Relaxed structures from a DFT study of Ru at the Σ3 (111)[1-10] symmetric tilt grain boundary in fcc Cu

They can include metastable forms and reference structures, such as a clean host or a free molecule. Learned potentials proposed many of the starting structures, and made any amorphous part.

A periodic cell (Cu143Ru), relaxed in r2SCAN with the first 12 atoms held:
144
Lattice="7.5851 -4.3793 0 7.5851 4.3793 0 0 0 24.7719" pbc="T T T"
Cu 5.057 -2.19 0
Cu 7.585 -2.19 0
Cu 10.113 -2.19 0
Cu 1.264 0 0
Cu 3.793 0 0
Cu 6.321 0 0
Cu 8.849 0 0
Cu 11.378 0 0
Cu 13.906 0 0
Cu 5.057 2.19 0
Cu 7.585 2.19 0
Cu 10.113 2.19 0
Cu 6.314 -2.916 2.066
Cu 8.843 -2.916 2.067
Cu 2.522 -0.726 2.066
Cu 5.051 -0.727 2.067
Cu 7.579 -0.727 2.066
Cu 10.107 -0.726 2.066
Cu 12.636 -0.726 2.066
Cu 3.786 1.463 2.066
Cu 6.314 1.463 2.066
Cu 8.843 1.464 2.066
Cu 11.372 1.464 2.066
Cu 7.579 3.653 2.067
Cu 7.573 -3.642 4.127
Cu 3.781 -1.453 4.127
Cu 6.31 -1.453 4.129
Cu 8.838 -1.454 4.126
Cu 11.367 -1.451 4.128
Cu 2.519 0.737 4.127
Cu 5.046 0.736 4.127
Cu 7.573 0.736 4.128
Cu 10.103 0.736 4.127
Cu 12.63 0.737 4.129
Cu 6.31 2.927 4.126
Cu 8.839 2.925 4.127
Cu 5.038 -2.179 6.188
Cu 7.569 -2.18 6.189
Cu 10.099 -2.18 6.187
Cu 1.249 0.009 6.183
Cu 3.779 0.009 6.189
Cu 6.305 0.009 6.196
Cu 8.834 0.006 6.188
Cu 11.362 0.01 6.196
Cu 13.89 0.01 6.189
Cu 5.044 2.2 6.188
Cu 7.57 2.197 6.187
Cu 10.098 2.198 6.189
Cu 6.294 -2.904 8.246
Cu 8.829 -2.907 8.243
Cu 2.509 -0.718 8.244
Cu 3.777 1.475 8.248
Cu 8.828 1.466 8.248
Cu 7.564 3.661 8.243
Cu 5.031 -0.716 8.257
Cu 7.564 -0.723 8.257
Cu 10.092 -0.722 8.258
Cu 12.625 -0.714 8.257
Cu 6.304 1.475 8.258
Cu 11.353 1.475 8.257
Cu 7.547 -3.627 10.289
Cu 8.824 -1.454 10.322
Cu 3.759 -1.44 10.323
Cu 6.287 -1.442 10.316
Cu 11.362 -1.442 10.315
Cu 7.562 0.735 10.315
Cu 10.086 0.736 10.316
Cu 2.515 0.752 10.292
Cu 5.038 0.751 10.316
Cu 12.61 0.751 10.316
Cu 6.303 2.939 10.322
Cu 8.824 2.921 10.292
Cu 5.011 -2.163 12.388
Cu 7.531 -2.158 12.387
Cu 10.111 -2.156 12.387
Ru 1.234 0.017 12.388
Cu 3.788 0.032 12.387
Cu 6.291 0.016 12.387
Cu 8.82 -0.003 12.387
Cu 11.349 0.018 12.387
Cu 13.852 0.031 12.387
Cu 5.045 2.216 12.387
Cu 7.555 2.175 12.387
Cu 10.084 2.178 12.387
Cu 7.548 -3.628 14.484
Cu 8.826 -1.454 14.451
Cu 3.761 -1.441 14.452
Cu 6.288 -1.443 14.458
Cu 11.363 -1.442 14.458
Cu 5.039 0.749 14.457
Cu 7.563 0.734 14.458
Cu 10.088 0.736 14.457
Cu 2.517 0.751 14.482
Cu 12.611 0.75 14.458
Cu 6.304 2.937 14.451
Cu 8.825 2.919 14.482
Cu 6.295 -2.904 16.528
Cu 8.829 -2.907 16.53
Cu 2.509 -0.718 16.529
Cu 5.032 -0.717 16.516
Cu 7.565 -0.724 16.516
Cu 10.093 -0.722 16.515
Cu 12.627 -0.715 16.516
Cu 3.778 1.475 16.525
Cu 6.304 1.473 16.515
Cu 8.829 1.465 16.525
Cu 11.354 1.475 16.516
Cu 7.564 3.661 16.53
Cu 5.039 -2.179 18.585
Cu 7.569 -2.18 18.585
Cu 10.1 -2.179 18.585
Cu 1.249 0.009 18.59
Cu 3.778 0.009 18.583
Cu 6.305 0.008 18.577
Cu 8.834 0.005 18.584
Cu 11.363 0.009 18.577
Cu 13.89 0.009 18.585
Cu 5.045 2.2 18.584
Cu 7.569 2.197 18.585
Cu 10.098 2.197 18.583
Cu 7.573 -3.642 20.647
Cu 3.78 -1.453 20.645
Cu 6.309 -1.453 20.645
Cu 8.837 -1.454 20.647
Cu 11.366 -1.452 20.645
Cu 2.518 0.737 20.645
Cu 5.045 0.736 20.644
Cu 7.572 0.736 20.645
Cu 10.102 0.736 20.644
Cu 12.63 0.736 20.645
Cu 6.31 2.927 20.647
Cu 8.838 2.925 20.645
Cu 6.314 -2.916 22.706
Cu 8.843 -2.916 22.706
Cu 2.522 -0.726 22.706
Cu 5.05 -0.726 22.706
Cu 7.578 -0.726 22.706
Cu 10.107 -0.726 22.706
Cu 12.635 -0.725 22.706
Cu 3.786 1.464 22.706
Cu 6.314 1.464 22.706
Cu 8.843 1.463 22.706
Cu 11.371 1.464 22.706
Cu 7.579 3.653 22.706

A periodic cell (Cu143Ru), relaxed in r2SCAN with the first 12 atoms held:
144
Lattice="7.5851 -4.3793 0 7.5851 4.3793 0 0 0 24.7719" pbc="T T T"
Cu 5.057 -2.19 0
Cu 7.585 -2.19 0
Cu 10.113 -2.19 0
Cu 1.264 0 0
Cu 3.793 0 0
Cu 6.321 0 0
Cu 8.849 0 0
Cu 11.378 0 0
Cu 13.906 0 0
Cu 5.057 2.19 0
Cu 7.585 2.19 0
Cu 10.113 2.19 0
Cu 6.315 -2.916 2.068
Cu 8.843 -2.916 2.066
Cu 2.523 -0.727 2.066
Cu 5.05 -0.726 2.066
Cu 7.579 -0.726 2.068
Cu 10.107 -0.727 2.065
Cu 12.636 -0.725 2.067
Cu 3.788 1.463 2.066
Cu 6.315 1.463 2.066
Cu 8.842 1.463 2.067
Cu 11.372 1.464 2.066
Cu 7.58 3.654 2.066
Cu 7.574 -3.642 4.128
Cu 3.782 -1.455 4.127
Cu 6.307 -1.452 4.126
Cu 8.838 -1.454 4.128
Cu 11.368 -1.453 4.126
Cu 2.518 0.736 4.123
Cu 5.047 0.736 4.127
Cu 7.574 0.736 4.132
Cu 10.103 0.733 4.126
Cu 12.631 0.737 4.132
Cu 6.313 2.927 4.126
Cu 8.839 2.924 4.126
Cu 5.038 -2.178 6.194
Cu 7.562 -2.176 6.185
Cu 10.098 -2.18 6.184
Cu 1.248 0.009 6.184
Cu 3.778 0.008 6.184
Cu 6.302 0.011 6.194
Cu 8.832 0.005 6.193
Cu 11.362 0.006 6.194
Cu 13.893 0.012 6.194
Cu 5.047 2.203 6.186
Cu 7.572 2.201 6.194
Cu 10.097 2.192 6.186
Cu 8.815 -2.9 8.23
Cu 2.508 -0.734 8.232
Cu 3.786 1.48 8.232
Cu 6.295 -2.904 8.256
Cu 5.035 -0.717 8.259
Cu 7.559 -0.715 8.256
Cu 10.093 -0.721 8.257
Cu 12.628 -0.714 8.256
Cu 6.307 1.475 8.255
Cu 8.829 1.464 8.256
Cu 11.358 1.464 8.255
Cu 7.567 3.663 8.257
Cu 7.54 -3.636 10.322
Cu 3.781 -1.468 10.321
Cu 6.297 -1.446 10.322
Cu 8.815 -1.427 10.322
Cu 11.369 -1.426 10.321
Ru 2.506 0.743 10.315
Cu 5.058 0.744 10.321
Cu 7.562 0.742 10.321
Cu 10.091 0.741 10.321
Cu 12.62 0.744 10.321
Cu 6.3 2.933 10.321
Cu 8.816 2.91 10.321
Cu 5.035 -2.177 12.392
Cu 7.559 -2.175 12.39
Cu 10.087 -2.162 12.41
Cu 1.227 0.009 12.41
Cu 3.777 0.009 12.412
Cu 6.299 0.013 12.392
Cu 8.823 0.02 12.392
Cu 11.353 0.02 12.391
Cu 13.876 0.013 12.392
Cu 5.032 2.204 12.392
Cu 7.556 2.201 12.391
Cu 10.089 2.204 12.392
Cu 7.561 -3.638 14.467
Cu 3.776 -1.452 14.466
Cu 6.302 -1.449 14.454
Cu 8.827 -1.445 14.467
Cu 11.36 -1.444 14.465
Cu 2.509 0.741 14.461
Cu 5.042 0.74 14.466
Cu 7.565 0.741 14.458
Cu 10.094 0.741 14.454
Cu 12.622 0.742 14.458
Cu 6.302 2.931 14.454
Cu 8.827 2.927 14.465
Cu 6.303 -2.908 16.521
Cu 8.834 -2.911 16.523
Cu 2.513 -0.722 16.521
Cu 5.043 -0.722 16.523
Cu 7.567 -0.72 16.521
Cu 10.098 -0.721 16.525
Cu 12.63 -0.719 16.521
Cu 3.778 1.469 16.521
Cu 6.309 1.471 16.521
Cu 8.834 1.464 16.521
Cu 11.362 1.465 16.521
Cu 7.569 3.658 16.525
Cu 5.042 -2.182 18.584
Cu 7.572 -2.182 18.583
Cu 10.101 -2.182 18.584
Cu 1.251 0.007 18.584
Cu 3.781 0.007 18.583
Cu 6.307 0.009 18.584
Cu 8.835 0.006 18.585
Cu 11.366 0.007 18.585
Cu 13.894 0.01 18.585
Cu 5.044 2.197 18.582
Cu 7.573 2.196 18.585
Cu 10.101 2.197 18.582
Cu 7.576 -3.643 20.646
Cu 3.782 -1.454 20.647
Cu 6.312 -1.454 20.643
Cu 8.839 -1.455 20.646
Cu 11.367 -1.455 20.646
Cu 2.519 0.735 20.642
Cu 5.046 0.736 20.647
Cu 7.575 0.736 20.647
Cu 10.104 0.735 20.644
Cu 12.632 0.736 20.647
Cu 6.311 2.925 20.644
Cu 8.84 2.926 20.646
Cu 6.315 -2.916 22.706
Cu 8.845 -2.917 22.705
Cu 2.523 -0.725 22.706
Cu 5.052 -0.727 22.706
Cu 7.579 -0.727 22.706
Cu 10.107 -0.726 22.706
Cu 12.636 -0.727 22.706
Cu 3.786 1.462 22.706
Cu 6.315 1.463 22.707
Cu 8.844 1.463 22.706
Cu 11.372 1.463 22.707
Cu 7.579 3.653 22.706

A slab (Cu143Ru), relaxed in r2SCAN with the first 12 atoms held:
144
Lattice="7.5851 -4.3793 0 7.5851 4.3793 0 0 0 35.64" pbc="T T F"
Cu 5.057 -2.19 18.85
Cu 7.586 -2.19 18.85
Cu 10.114 -2.19 18.85
Cu 1.265 0 18.85
Cu 3.793 0 18.85
Cu 6.322 0 18.85
Cu 8.85 0 18.85
Cu 11.378 0 18.85
Cu 13.907 0 18.85
Cu 5.057 2.189 18.85
Cu 7.586 2.189 18.85
Cu 10.114 2.189 18.85
Cu 1.266 0.032 6.436
Cu 7.559 2.174 6.436
Cu 10.142 2.174 6.434
Cu 5.07 -2.199 6.469
Cu 7.588 -2.174 6.469
Cu 10.113 -2.174 6.47
Cu 3.799 0.003 6.477
Cu 6.308 -0.006 6.47
Cu 8.851 -0.005 6.477
Cu 11.393 -0.006 6.469
Cu 13.902 0.003 6.476
Cu 5.046 2.18 6.469
Cu 7.571 -3.624 8.518
Cu 3.82 -1.459 8.517
Cu 6.32 -1.459 8.523
Cu 8.849 -1.461 8.52
Cu 11.377 -1.458 8.523
Cu 5.059 0.733 8.52
Cu 7.57 0.707 8.517
Cu 10.128 0.707 8.517
Cu 12.639 0.733 8.52
Cu 2.541 0.756 8.517
Cu 6.293 2.921 8.518
Ru 8.849 2.921 8.468
Cu 6.315 -2.916 10.583
Cu 8.849 -2.921 10.579
Cu 2.535 -0.725 10.589
Cu 5.061 -0.725 10.583
Cu 7.586 -0.735 10.582
Cu 10.112 -0.735 10.583
Cu 12.637 -0.725 10.583
Cu 3.798 1.463 10.582
Cu 6.323 1.462 10.579
Cu 8.849 1.453 10.589
Cu 11.375 1.462 10.578
Cu 7.577 3.655 10.59
Cu 5.053 -2.186 12.646
Cu 7.583 -2.192 12.645
Cu 10.113 -2.192 12.646
Cu 1.263 0.001 12.65
Cu 3.794 0.004 12.65
Cu 6.323 0.003 12.646
Cu 8.848 -0.002 12.65
Cu 11.373 0.003 12.646
Cu 5.059 2.194 12.645
Cu 7.584 2.191 12.65
Cu 10.112 2.191 12.649
Cu 13.902 0.003 12.651
Cu 7.584 -3.649 14.715
Cu 3.792 -1.458 14.714
Cu 6.32 -1.459 14.711
Cu 8.849 -1.462 14.715
Cu 11.377 -1.459 14.711
Cu 2.528 0.73 14.716
Cu 5.059 0.732 14.715
Cu 7.585 0.731 14.716
Cu 10.112 0.731 14.714
Cu 12.639 0.732 14.714
Cu 6.321 2.921 14.715
Cu 8.849 2.92 14.717
Cu 6.32 -2.918 16.779
Cu 8.848 -2.919 16.78
Cu 2.527 -0.729 16.78
Cu 5.056 -0.729 16.779
Cu 7.583 -0.729 16.779
Cu 10.113 -0.729 16.779
Cu 12.64 -0.729 16.779
Cu 3.791 1.461 16.779
Cu 6.32 1.461 16.781
Cu 8.848 1.46 16.78
Cu 11.376 1.461 16.78
Cu 7.584 3.651 16.781
Cu 6.322 -2.92 20.92
Cu 8.85 -2.92 20.921
Cu 2.529 -0.73 20.922
Cu 5.058 -0.73 20.92
Cu 7.586 -0.73 20.92
Cu 10.114 -0.73 20.92
Cu 12.643 -0.73 20.92
Cu 3.793 1.459 20.921
Cu 6.322 1.459 20.921
Cu 8.85 1.46 20.922
Cu 11.379 1.459 20.92
Cu 7.587 3.649 20.922
Cu 7.587 -3.65 22.986
Cu 3.794 -1.461 22.986
Cu 6.323 -1.461 22.986
Cu 8.851 -1.46 22.986
Cu 11.38 -1.46 22.986
Cu 2.53 0.73 22.986
Cu 5.059 0.729 22.986
Cu 7.587 0.73 22.986
Cu 10.116 0.73 22.986
Cu 12.644 0.729 22.986
Cu 6.323 2.919 22.986
Cu 8.851 2.919 22.988
Cu 5.058 -2.19 25.052
Cu 7.587 -2.19 25.052
Cu 10.115 -2.19 25.051
Cu 1.266 0 25.052
Cu 3.794 0 25.051
Cu 6.322 0 25.051
Cu 8.851 0 25.051
Cu 11.379 0 25.052
Cu 13.908 0 25.051
Cu 5.058 2.189 25.052
Cu 7.586 2.189 25.052
Cu 10.115 2.19 25.052
Cu 6.32 -2.918 27.111
Cu 8.848 -2.918 27.111
Cu 2.527 -0.729 27.111
Cu 5.055 -0.728 27.111
Cu 7.584 -0.728 27.111
Cu 10.112 -0.728 27.111
Cu 12.641 -0.729 27.111
Cu 3.791 1.461 27.111
Cu 6.32 1.461 27.111
Cu 8.848 1.461 27.111
Cu 11.377 1.461 27.111
Cu 7.584 3.651 27.111
Cu 7.586 -3.649 29.153
Cu 3.794 -1.46 29.153
Cu 6.322 -1.46 29.153
Cu 8.851 -1.46 29.153
Cu 11.379 -1.46 29.153
Cu 2.53 0.73 29.153
Cu 5.058 0.73 29.153
Cu 7.586 0.73 29.153
Cu 10.115 0.73 29.153
Cu 12.643 0.73 29.153
Cu 6.322 2.92 29.153
Cu 8.851 2.92 29.153

A slab (Cu143Ru, net moment 1 μB), relaxed in r2SCAN with the first 12 atoms held:
144
Lattice="7.5851 -4.3793 0 7.5851 4.3793 0 0 0 35.64" pbc="T T F"
Cu 5.057 -2.19 18.85
Cu 7.586 -2.19 18.85
Cu 10.114 -2.19 18.85
Cu 1.265 0 18.85
Cu 3.793 0 18.85
Cu 6.322 0 18.85
Cu 8.85 0 18.85
Cu 11.378 0 18.85
Cu 13.907 0 18.85
Cu 5.057 2.189 18.85
Cu 7.586 2.189 18.85
Cu 10.114 2.189 18.85
Cu 5.056 -2.188 6.481
Cu 7.585 -2.188 6.481
Cu 10.113 -2.188 6.482
Cu 1.264 0.002 6.482
Cu 3.792 0.002 6.482
Cu 6.32 0.002 6.481
Cu 8.849 0.001 6.481
Cu 11.377 0.001 6.481
Cu 13.906 0.002 6.482
Cu 5.056 2.191 6.482
Cu 7.585 2.191 6.481
Cu 10.113 2.191 6.482
Cu 7.583 -3.647 8.523
Cu 3.791 -1.458 8.523
Cu 6.319 -1.458 8.523
Cu 8.848 -1.458 8.523
Cu 11.376 -1.458 8.523
Cu 2.527 0.732 8.524
Cu 5.055 0.732 8.523
Cu 7.583 0.732 8.523
Cu 10.112 0.732 8.523
Cu 12.64 0.732 8.523
Cu 6.319 2.922 8.523
Cu 8.848 2.922 8.523
Cu 6.323 -2.919 10.583
Cu 8.851 -2.919 10.583
Cu 2.53 -0.73 10.583
Cu 5.059 -0.73 10.582
Cu 7.587 -0.73 10.583
Cu 10.115 -0.729 10.582
Cu 12.644 -0.73 10.583
Cu 3.794 1.46 10.583
Cu 6.323 1.46 10.583
Cu 8.851 1.46 10.583
Cu 11.379 1.46 10.583
Cu 7.587 3.649 10.582
Cu 5.058 -2.189 12.648
Cu 7.586 -2.189 12.649
Cu 10.115 -2.189 12.648
Cu 1.265 0 12.648
Cu 3.794 0 12.647
Cu 6.322 0 12.648
Cu 8.85 0 12.648
Cu 11.378 0.001 12.648
Cu 13.907 0 12.648
Cu 5.058 2.19 12.649
Cu 7.586 2.19 12.648
Cu 10.115 2.19 12.649
Cu 7.584 -3.648 14.714
Cu 3.792 -1.458 14.714
Cu 6.32 -1.459 14.715
Cu 8.849 -1.459 14.714
Cu 11.377 -1.458 14.714
Cu 2.528 0.731 14.713
Cu 5.056 0.731 14.714
Cu 7.584 0.731 14.715
Cu 10.113 0.731 14.715
Cu 12.641 0.731 14.715
Cu 6.32 2.921 14.716
Cu 8.848 2.921 14.714
Cu 6.32 -2.919 16.78
Cu 8.849 -2.919 16.779
Cu 2.528 -0.728 16.779
Cu 5.056 -0.729 16.78
Cu 7.585 -0.729 16.78
Cu 10.113 -0.729 16.78
Cu 12.641 -0.729 16.78
Cu 3.791 1.46 16.779
Cu 6.32 1.461 16.78
Cu 8.848 1.461 16.78
Cu 11.377 1.461 16.78
Cu 7.584 3.65 16.78
Cu 6.323 -2.92 20.922
Cu 8.85 -2.92 20.92
Cu 2.53 -0.731 20.92
Cu 5.058 -0.73 20.921
Cu 7.587 -0.73 20.922
Cu 10.115 -0.732 20.92
Cu 12.644 -0.73 20.921
Cu 3.795 1.459 20.92
Cu 6.323 1.459 20.922
Cu 8.851 1.459 20.922
Cu 11.38 1.459 20.922
Cu 7.588 3.649 20.92
Cu 7.585 -3.649 22.985
Cu 3.794 -1.463 22.985
Cu 6.319 -1.458 22.986
Cu 8.849 -1.459 22.985
Cu 11.381 -1.459 22.985
Cu 2.53 0.73 22.979
Cu 5.06 0.731 22.985
Cu 7.587 0.73 22.991
Cu 10.115 0.726 22.986
Cu 12.643 0.729 22.991
Cu 6.325 2.921 22.986
Cu 8.851 2.917 22.985
Cu 10.113 -2.186 25.04
Cu 1.262 0 25.04
Cu 3.795 0 25.039
Cu 5.053 -2.187 25.058
Cu 7.58 -2.186 25.05
Cu 6.317 0.003 25.058
Cu 8.848 -0.003 25.058
Cu 11.378 -0.003 25.058
Cu 13.909 0.004 25.058
Cu 5.061 2.194 25.051
Cu 7.588 2.192 25.058
Cu 10.112 2.184 25.051
Cu 6.318 -2.916 27.119
Cu 8.842 -2.914 27.09
Cu 2.529 -0.739 27.089
Cu 5.051 -0.726 27.122
Cu 7.581 -0.728 27.119
Cu 10.114 -0.737 27.121
Cu 12.647 -0.729 27.118
Cu 3.801 1.465 27.089
Cu 6.325 1.464 27.118
Cu 8.851 1.456 27.118
Cu 11.377 1.456 27.118
Cu 7.592 3.654 27.121
Ru 2.532 0.728 29.146
Cu 7.57 -3.644 29.183
Cu 3.801 -1.481 29.183
Cu 6.318 -1.458 29.168
Cu 8.838 -1.448 29.183
Cu 11.396 -1.448 29.182
Cu 5.08 0.734 29.183
Cu 7.589 0.729 29.16
Cu 10.117 0.722 29.167
Cu 12.646 0.728 29.16
Cu 6.33 2.922 29.167
Cu 8.849 2.899 29.182
